Relaxed point defects in Sc3RhO6 (R-3)

Each is one defect in a periodic cell, named by the atoms that it adds and removes. Nearby atoms may have rearranged, and its site needn't be the most stable one. Unless it was free, the lattice is the bulk crystal's, which may come from another functional.

Ir in place of one Rh atom (IrO48Rh7Sc24, charge -2), loosely relaxed in r2SCAN:
80
Lattice="0 0 -10.3168 -8.832 5.0992 -3.4389 8.832 5.0992 -3.4389" pbc="T T T"
O 0.596 8.771 -15.877
Sc -1.395 8.433 -15.182
O 2.637 7.848 -14.44
Rh -0.002 5.101 -13.748
O -1.395 8.131 -13.302
O 3.668 4.188 -13.061
O -5.159 4.181 -13.027
O 0.979 6.338 -12.477
O -1.545 5.275 -12.44
O 7.301 5.339 -12.444
Sc -3.597 5.624 -12.419
Sc 5.21 5.649 -12.439
Sc 2.227 8.049 -12.415
O 0.54 3.755 -12.286
Rh 4.417 2.549 -12.028
Rh -4.415 2.551 -12.025
Ir -0.009 10.191 -12.025
O 3.456 6.483 -11.655
Sc -0.777 7.133 -11.676
Sc -1.387 3.382 -11.611
Sc -6.673 4.794 -11.612
Sc 2.18 4.815 -11.632
O -5.362 6.441 -11.635
O -2.879 7.381 -11.523
O 5.387 4.1 -11.079
O 2.668 2.767 -10.966
O -3.405 4.004 -10.992
O 0.74 8.519 -10.984
Rh 0.003 0.002 -10.308
O -1.066 3.646 -9.601
O -6.999 5.007 -9.604
O 1.803 4.958 -9.603
O -0.757 6.723 -9.597
Sc 5.88 4.155 -9.053
O 0.957 1.237 -9.015
Sc 2.265 2.9 -8.956
Sc -3.101 4.278 -8.968
O -3.88 6.228 -8.958
O 5.028 6.186 -9.036
O 2.891 7.841 -8.983
Sc 0.794 8.147 -8.982
Rh 0.002 5.099 -8.589
Sc -0.792 2.051 -8.189
O -2.89 2.357 -8.188
O 3.885 3.97 -8.216
Sc 3.106 5.92 -8.207
Sc -2.262 7.299 -8.222
O -0.955 8.962 -8.155
O -5.023 4.013 -8.143
Sc -5.873 6.044 -8.124
O 0.759 3.476 -7.577
O -1.799 5.239 -7.575
O 6.987 5.201 -7.563
O 1.071 6.55 -7.573
Rh -4.416 2.55 -6.866
Rh 4.416 2.55 -6.864
O -0.734 1.669 -6.184
O 3.41 6.198 -6.183
O -2.668 7.431 -6.213
O -5.389 6.1 -6.098
O 2.878 2.819 -5.649
Sc 6.678 5.408 -5.555
Sc 1.393 6.821 -5.563
Sc 0.778 3.07 -5.499
O -3.456 3.717 -5.519
O 5.367 3.761 -5.538
Sc -2.179 5.384 -5.549
O -0.536 6.442 -4.902
Sc -2.225 2.15 -4.753
Sc 3.602 4.578 -4.758
O -0.98 3.861 -4.705
Sc -5.209 4.55 -4.734
O -7.298 4.861 -4.73
O 1.548 4.925 -4.736
O -3.668 6.01 -4.117
O 5.161 6.02 -4.145
O 1.386 2.048 -3.886
O -2.634 2.357 -2.732
Sc 1.398 1.762 -2.002
O -0.59 1.431 -1.297

Ir in place of one Rh atom (IrO48Rh7Sc24, charge +1, atomic moments summing to 1 μB), relaxed in r2SCAN:
80
Lattice="0 0 -10.3168 -8.832 5.0992 -3.4389 8.832 5.0992 -3.4389" pbc="T T T"
O 0.578 8.77 -15.878
Sc -1.372 8.486 -15.101
O 2.634 7.827 -14.451
O -5.163 4.179 -13.066
O 3.673 4.182 -13.057
O -1.035 8.784 -13.046
O 0.581 3.664 -12.457
O -1.532 5.313 -12.445
O 7.301 5.313 -12.439
Sc -3.626 5.606 -12.435
Sc 5.213 5.608 -12.429
O 0.941 6.331 -12.442
Sc 2.274 7.958 -12.442
Sc -6.661 4.772 -11.655
Sc -1.37 3.387 -11.645
Sc 2.161 4.77 -11.642
O -5.369 6.431 -11.628
O 3.466 6.426 -11.627
Sc -0.821 7.118 -11.64
O -2.89 7.438 -11.639
O 2.632 2.724 -11.011
O -3.372 4.007 -11.016
O 5.461 3.999 -11.008
O 0.734 8.613 -11.027
O -1.036 3.641 -9.624
O -7.046 4.937 -9.611
O 1.777 4.929 -9.62
O -0.728 6.732 -9.631
O 0.947 1.221 -9.002
Sc 2.244 2.88 -8.99
Sc -3.041 4.256 -8.995
Sc 5.733 4.258 -8.99
O -3.821 6.217 -9.016
O 4.99 6.221 -9.001
O 2.878 7.869 -9.014
Sc 0.798 8.159 -8.975
Rh -0.001 5.101 -8.597
Sc -0.8 2.044 -8.221
O -2.881 2.334 -8.182
O -4.994 3.982 -8.195
O 3.817 3.986 -8.18
Sc -5.737 5.945 -8.206
Sc 3.037 5.947 -8.2
Sc -2.247 7.323 -8.206
O -0.95 8.982 -8.195
O 0.726 3.47 -7.565
O -1.781 5.275 -7.576
O 7.043 5.267 -7.585
O 1.033 6.562 -7.572
Rh -4.418 2.552 -6.879
Rh 4.414 2.552 -6.879
O -0.738 1.591 -6.169
O -5.464 6.204 -6.188
O 3.369 6.196 -6.18
O -2.635 7.48 -6.186
O 2.887 2.765 -5.557
Sc 0.817 3.085 -5.556
O -3.469 3.777 -5.57
O 5.366 3.772 -5.568
Sc -2.164 5.433 -5.555
Sc 1.367 6.816 -5.551
Sc 6.658 5.431 -5.541
Ir -0.002 0.003 -5.16
Sc -2.278 2.246 -4.754
O -0.944 3.873 -4.754
Sc -5.217 4.595 -4.767
Sc 3.623 4.597 -4.762
O -7.305 4.89 -4.758
O 1.529 4.89 -4.751
O -0.584 6.539 -4.739
O 1.031 1.419 -4.149
O -3.676 6.021 -4.139
O 5.16 6.023 -4.131
Rh -0.001 5.102 -3.44
O -2.636 2.376 -2.745
Sc 1.369 1.717 -2.094
Rh -4.417 2.552 -1.72
Rh 4.415 2.552 -1.721
O -0.581 1.433 -1.318
Rh -0.001 0.002 0

Ir in place of one Rh atom (IrO48Rh7Sc24, charge +2, atomic moments summing to 1.9 μB), relaxed in r2SCAN:
80
Lattice="0 0 -10.3168 -8.832 5.0992 -3.4389 8.832 5.0992 -3.4389" pbc="T T T"
O 0.577 8.77 -15.882
Sc -1.375 8.482 -15.087
O 2.64 7.829 -14.443
Rh 0 5.1 -13.745
O -5.159 4.177 -13.053
O 3.678 4.179 -13.042
O -1.032 8.785 -13.034
O 0.58 3.664 -12.453
O -1.53 5.31 -12.439
O 7.306 5.31 -12.431
Sc -3.623 5.603 -12.428
Sc 5.219 5.606 -12.424
O 0.945 6.328 -12.443
Sc 2.274 7.956 -12.434
Rh -4.415 2.55 -12.026
Rh 4.417 2.55 -12.026
Sc -1.373 3.386 -11.631
Sc -6.657 4.769 -11.644
Sc 2.164 4.767 -11.627
O -5.367 6.431 -11.604
O 3.471 6.427 -11.602
Sc -0.818 7.114 -11.627
O -2.889 7.436 -11.625
O 2.637 2.724 -11.003
O -3.373 4 -11.009
O 5.46 3.993 -11
O 0.731 8.613 -11.017
Rh 0.001 0 -10.307
O -1.032 3.645 -9.612
O -7.046 4.932 -9.6
O 1.778 4.924 -9.606
O -0.724 6.73 -9.618
O 0.948 1.217 -9.007
Sc 2.246 2.879 -8.983
Sc -3.034 4.253 -8.99
Sc 5.74 4.255 -8.984
O -3.822 6.216 -9.016
O 4.991 6.22 -9.004
O 2.882 7.867 -9.005
Sc 0.803 8.155 -8.967
Rh 0.001 5.099 -8.587
Sc -0.8 2.045 -8.21
O -2.879 2.332 -8.17
O -4.989 3.978 -8.171
O 3.824 3.983 -8.158
Sc -5.739 5.944 -8.191
Sc 3.035 5.946 -8.185
Sc -2.243 7.319 -8.193
O -0.946 8.982 -8.169
O 0.727 3.469 -7.557
O -1.776 5.275 -7.569
O 7.048 5.267 -7.576
O 1.033 6.554 -7.564
Rh -4.415 2.55 -6.867
Rh 4.417 2.549 -6.868
O -0.73 1.586 -6.159
O -5.458 6.207 -6.175
O 3.374 6.198 -6.166
O -2.636 7.475 -6.173
O 2.891 2.763 -5.55
O -3.469 3.772 -5.572
O 5.368 3.768 -5.571
Sc 0.82 3.085 -5.547
Sc -2.162 5.431 -5.547
Sc 6.659 5.428 -5.533
Sc 1.374 6.813 -5.545
Ir 0.001 0 -5.149
Sc -5.217 4.594 -4.752
Sc -2.273 2.243 -4.74
O -0.943 3.871 -4.732
Sc 3.626 4.596 -4.747
O -7.305 4.889 -4.745
O 1.532 4.889 -4.735
O -0.578 6.535 -4.721
O 1.034 1.415 -4.142
O -3.676 6.02 -4.132
O 5.162 6.022 -4.123
O -2.638 2.369 -2.732
Sc 1.376 1.717 -2.091
O -0.576 1.428 -1.293

Ir in place of one Rh atom (IrO108Rh17Sc54), relaxed in r2SCAN:
180
Lattice="4.416 -7.6488 10.3168 -8.832 0 10.3168 -4.416 -7.6488 -10.3168" pbc="T T T"
Ir -4.416 -7.649 -5.157
O -3.657 -9.299 -4.134
O -6.224 -7.482 -4.134
O -3.368 -6.167 -4.134
O -1.528 -9.987 -2.121
Sc -3.616 -9.689 -2.111
O -7.884 -8.981 -2.121
Sc -6.582 -7.322 -2.112
Sc -3.048 -5.937 -2.111
O -3.835 -3.98 -2.121
O -0.58 -13.866 -1.314
Sc -1.366 -11.909 -1.324
Sc -6.669 -10.527 -1.323
O -5.365 -8.869 -1.316
Sc -9.631 -8.161 -1.325
Sc -0.797 -8.161 -1.324
O -11.718 -7.862 -1.314
O -2.885 -7.861 -1.316
O -4.997 -6.216 -1.316
Sc -5.782 -4.258 -1.323
Sc -2.252 -2.877 -1.324
O -0.949 -1.219 -1.314
O -3.376 -11.289 -0.697
O -8.088 -6.731 -0.697
O -1.783 -4.928 -0.697
Rh -4.416 -7.649 -0.002
Rh 0 0 0.001
O -1.04 -11.657 0.696
O -7.046 -10.369 0.697
O -9.575 -8.567 0.697
O -0.744 -8.566 0.697
O -5.456 -4.01 0.697
O -2.632 -2.721 0.696
Sc -3.05 -11.038 1.324
O -3.835 -9.081 1.313
O -5.946 -7.436 1.313
Sc -8.033 -7.137 1.325
O -3.467 -6.43 1.313
Sc -2.163 -4.772 1.324
Rh -8.831 -10.199 1.718
Rh 0.001 -10.198 1.718
Rh -4.417 -2.55 1.718
Sc -0.799 -13.258 2.111
O -2.887 -12.96 2.121
O -4.997 -11.315 2.123
Sc -5.782 -9.358 2.114
Sc -11.082 -7.977 2.112
Sc -2.253 -7.977 2.114
O -9.78 -6.317 2.121
O -0.95 -6.32 2.124
Sc -5.214 -5.611 2.114
O -7.3 -5.312 2.123
O -0.58 -3.67 2.12
Sc -1.367 -1.712 2.111
O -8.087 -11.831 2.742
O 0.746 -11.829 2.74
O -10.616 -10.03 2.739
O -1.784 -10.028 2.741
O -7.791 -8.738 2.742
O 1.041 -8.738 2.742
O -3.672 -4.182 2.741
O -6.201 -2.379 2.741
O -3.378 -1.089 2.739
Rh -4.417 -12.748 3.437
Rh -8.831 -5.098 3.437
Rh 0.001 -5.1 3.437
O -0.759 -13.649 4.134
O -5.456 -9.109 4.135
O -11.441 -7.815 4.135
O -2.631 -7.819 4.135
O -5.16 -6.018 4.136
O -1.049 -1.481 4.134
O -3.838 -14.181 4.75
O -5.946 -12.536 4.753
Sc -8.033 -12.238 4.763
Sc 0.798 -12.227 4.762
O -3.468 -11.527 4.752
Sc -10.987 -9.874 4.761
Sc -2.164 -9.869 4.763
Sc -7.464 -8.489 4.763
Sc 1.368 -8.487 4.763
O -8.248 -6.53 4.752
O 0.581 -6.531 4.754
O -10.361 -4.883 4.75
O -1.53 -4.889 4.752
Sc -3.618 -4.588 4.763
O -7.882 -3.88 4.753
O 0.952 -3.882 4.75
Sc -6.581 -2.222 4.762
Sc -3.058 -0.845 4.762
Rh -4.416 -7.649 5.158
Sc -5.783 -14.458 5.553
Sc -2.261 -13.071 5.556
O -9.779 -11.42 5.564
O -0.951 -11.415 5.567
Sc -5.215 -10.71 5.553
O -7.301 -10.412 5.563
O 1.531 -10.408 5.564
O -9.409 -8.766 5.567
O -0.58 -8.766 5.562
Sc -10.19 -6.804 5.556
Sc -1.366 -6.81 5.553
Sc -6.667 -5.427 5.553
Sc 2.165 -5.428 5.554
O -5.366 -3.769 5.563
Sc -9.629 -3.06 5.553
Sc -0.798 -3.071 5.556
O -2.887 -2.766 5.567
O -5 -1.119 5.564
O -7.792 -13.838 6.181
O -3.672 -9.28 6.181
O -6.2 -7.479 6.181
O 2.632 -7.478 6.181
O -3.376 -6.189 6.181
O -8.087 -1.631 6.18
Rh -8.83 -10.199 6.88
Rh 0.001 -10.197 6.879
Rh -4.417 -2.551 6.88
O -5.456 -14.209 7.575
O -2.631 -12.917 7.577
O -5.16 -11.116 7.575
O -9.869 -6.561 7.577
O -1.04 -6.56 7.575
O -7.047 -5.27 7.575
O 1.785 -5.27 7.575
O -9.576 -3.468 7.575
O -0.746 -3.469 7.578
Sc -7.465 -13.589 8.202
O -8.25 -11.632 8.193
O -1.53 -9.985 8.193
Sc -3.618 -9.687 8.202
O -7.881 -8.979 8.193
O 0.951 -8.978 8.193
Sc -6.579 -7.321 8.202
Sc 2.253 -7.32 8.202
Sc -3.049 -5.94 8.202
O -3.835 -3.983 8.193
O -5.948 -2.337 8.193
Sc -8.034 -2.038 8.203
Rh -4.416 -12.748 8.598
Rh -8.831 -5.099 8.598
Rh 0 -5.1 8.598
Sc -6.668 -10.527 8.992
O -5.365 -8.869 9.002
Sc -0.798 -8.16 8.991
O -2.885 -7.862 9.002
O -4.997 -6.217 9.002
Sc -5.783 -4.259 8.992
O -6.201 -12.578 9.619
O -3.376 -11.287 9.62
O -8.086 -6.731 9.62
O 0.745 -6.731 9.619
O -1.785 -4.93 9.62
O -7.792 -3.638 9.62
Rh -4.416 -7.649 10.316
O -7.046 -10.368 11.013
O -0.746 -8.567 11.013
O -5.455 -4.012 11.013
O -7.882 -14.078 11.632
Sc -6.579 -12.419 11.64
Sc -3.049 -11.039 11.641
O -3.835 -9.081 11.631
O -5.946 -7.436 11.631
O 2.886 -7.437 11.632
Sc -8.034 -7.137 11.641
Sc 0.798 -7.137 11.64
O -3.466 -6.43 11.631
Sc -2.163 -4.771 11.641
Sc -7.465 -3.391 11.64
O -8.25 -1.433 11.633
O -4.997 -11.315 12.44
Sc -5.782 -9.358 12.431
Sc -2.253 -7.977 12.431
O -0.95 -6.319 12.44
Sc -5.214 -5.612 12.431
O -7.301 -5.312 12.44
O -5.455 -9.109 14.452
O -2.631 -7.82 14.452
O -5.16 -6.017 14.452
Rh -4.416 -7.649 15.475

Ir in place of one Rh atom (IrO108Rh17Sc54, charge -1, atomic moments summing to 1 μB), relaxed in r2SCAN:
180
Lattice="4.416 -7.6488 10.3168 -8.832 0 10.3168 -4.416 -7.6488 -10.3168" pbc="T T T"
Ir -4.419 -7.649 -5.16
O -3.662 -9.295 -4.136
O -6.227 -7.481 -4.137
O -3.378 -6.164 -4.136
O -1.529 -9.992 -2.124
Sc -3.617 -9.692 -2.116
O -7.884 -8.977 -2.116
Sc -6.585 -7.319 -2.112
Sc -3.045 -5.936 -2.117
O -3.835 -3.977 -2.12
O -0.586 -13.862 -1.315
Sc -1.37 -11.908 -1.322
Sc -6.668 -10.521 -1.308
O -5.358 -8.859 -1.333
Sc -9.629 -8.153 -1.308
Sc -0.797 -8.166 -1.33
O -11.725 -7.856 -1.32
O -2.875 -7.866 -1.336
O -4.991 -6.213 -1.33
Sc -5.782 -4.261 -1.325
Sc -2.249 -2.877 -1.324
O -0.957 -1.213 -1.32
O -3.38 -11.288 -0.692
O -8.073 -6.72 -0.707
O -1.793 -4.927 -0.694
Rh -4.403 -7.642 -0.018
O -1.045 -11.655 0.696
O -6.995 -10.344 0.697
O -0.751 -8.571 0.693
O -9.583 -8.515 0.695
O -5.452 -4.008 0.693
O -2.631 -2.716 0.696
Sc -3.067 -11.032 1.33
O -3.838 -9.072 1.309
O -5.923 -7.407 1.272
Sc -8.033 -7.123 1.343
O -3.463 -6.427 1.311
Sc -2.165 -4.77 1.33
Rh -8.833 -10.199 1.719
Rh -0.005 -10.199 1.719
Rh -4.415 -2.546 1.72
Sc -0.8 -13.258 2.104
O -2.89 -12.959 2.119
O -5 -11.305 2.145
Sc -5.803 -9.316 2.133
Sc -11.075 -8.005 2.105
Sc -2.256 -7.979 2.111
O -9.788 -6.307 2.144
O -0.958 -6.323 2.129
Sc -5.212 -5.608 2.115
O -7.293 -5.293 2.141
O -0.582 -3.679 2.125
Sc -1.355 -1.718 2.107
O -8.083 -11.882 2.746
O 0.744 -11.83 2.739
O -10.672 -10.053 2.741
O -1.791 -10.03 2.743
O 1.034 -8.739 2.745
O -3.667 -4.176 2.746
O -6.198 -2.374 2.744
O -3.378 -1.087 2.743
O -7.666 -8.531 2.813
Rh -4.417 -12.747 3.442
Rh -8.832 -5.09 3.451
Rh -0.017 -5.106 3.456
O -0.763 -13.649 4.128
O -11.443 -7.813 4.135
O -2.627 -7.82 4.134
O -5.153 -6.017 4.138
O -1.048 -1.485 4.132
O -5.416 -9.131 4.165
Sc -8.04 -12.244 4.748
Sc -10.993 -9.88 4.746
O -3.838 -14.185 4.752
O -5.944 -12.54 4.76
Sc 0.794 -12.228 4.76
O -3.465 -11.533 4.76
Sc -2.17 -9.869 4.765
Sc -7.445 -8.464 4.781
Sc 1.362 -8.485 4.765
O -8.261 -6.499 4.803
O 0.571 -6.535 4.769
O -10.369 -4.878 4.756
O -1.545 -4.884 4.774
Sc -3.623 -4.584 4.77
O -7.88 -3.866 4.759
O 0.941 -3.893 4.768
Sc -6.581 -2.214 4.763
Sc -3.058 -0.846 4.762
Rh -4.404 -7.648 5.167
Sc -9.632 -3.055 5.55
Sc -5.786 -14.457 5.557
Sc -2.259 -13.075 5.555
O -9.784 -11.423 5.561
O -0.953 -11.413 5.565
Sc -5.218 -10.717 5.558
O -7.303 -10.418 5.557
O 1.525 -10.407 5.56
O -9.414 -8.77 5.563
O -0.585 -8.769 5.564
Sc -10.198 -6.812 5.554
Sc -1.374 -6.811 5.559
Sc -6.665 -5.42 5.557
Sc 2.163 -5.429 5.554
O -5.368 -3.761 5.569
Sc -0.801 -3.068 5.563
O -2.889 -2.761 5.572
O -5 -1.114 5.567
O -7.795 -13.843 6.183
O -3.663 -9.28 6.191
O -6.178 -7.462 6.19
O 2.627 -7.484 6.187
O -3.373 -6.176 6.184
O -8.087 -1.631 6.178
Rh -8.832 -10.203 6.872
Rh -0.002 -10.197 6.88
Rh -4.42 -2.546 6.889
O -5.457 -14.202 7.575
O -2.632 -12.912 7.573
O -5.165 -11.115 7.579
O -9.877 -6.571 7.574
O -1.036 -6.564 7.578
O -7.074 -5.285 7.565
O 1.785 -5.27 7.578
O -9.59 -3.467 7.565
O -0.744 -3.472 7.581
Sc -7.467 -13.588 8.201
O -8.254 -11.635 8.194
O -1.528 -9.984 8.199
Sc -3.619 -9.691 8.206
O -7.882 -8.985 8.188
O 0.946 -8.979 8.196
Sc -6.585 -7.327 8.199
Sc 2.247 -7.317 8.206
Sc -3.048 -5.93 8.204
O -3.836 -3.978 8.2
O -5.951 -2.329 8.199
Sc -8.036 -2.03 8.2
Rh -4.414 -12.747 8.596
Rh -8.847 -5.098 8.589
Rh -0.002 -5.1 8.601
Sc -6.672 -10.533 8.993
O -5.372 -8.881 8.999
Sc -0.798 -8.157 8.995
O -2.882 -7.865 8.997
O -4.988 -6.247 8.953
Sc -5.807 -4.284 8.975
O -6.2 -12.582 9.623
O -3.373 -11.287 9.626
O -8.097 -6.729 9.618
O 0.744 -6.732 9.627
O -1.786 -4.933 9.621
O -7.836 -3.615 9.592
Rh -4.418 -7.656 10.302
Rh 4.412 -7.649 10.316
O -5.586 -4.218 10.944
O -7.054 -10.374 11.013
O -0.749 -8.563 11.017
O -7.883 -14.086 11.634
Sc -6.58 -12.43 11.646
Sc -3.046 -11.032 11.647
O -3.84 -9.078 11.634
O -5.957 -7.454 11.614
O 2.885 -7.436 11.637
Sc -8.04 -7.138 11.641
Sc 0.795 -7.137 11.647
O -3.462 -6.438 11.608
Sc -2.174 -4.741 11.649
Sc -7.449 -3.43 11.622
O -8.252 -1.441 11.612
O -4.996 -11.316 12.439
Sc -5.79 -9.363 12.428
Sc -2.257 -7.965 12.426
O -0.952 -6.311 12.44
Sc -5.217 -5.623 12.414
O -7.328 -5.341 12.483
O -5.463 -9.106 14.449
O -2.635 -7.814 14.451
O -5.179 -6.028 14.464
Rh -4.421 -7.649 15.477
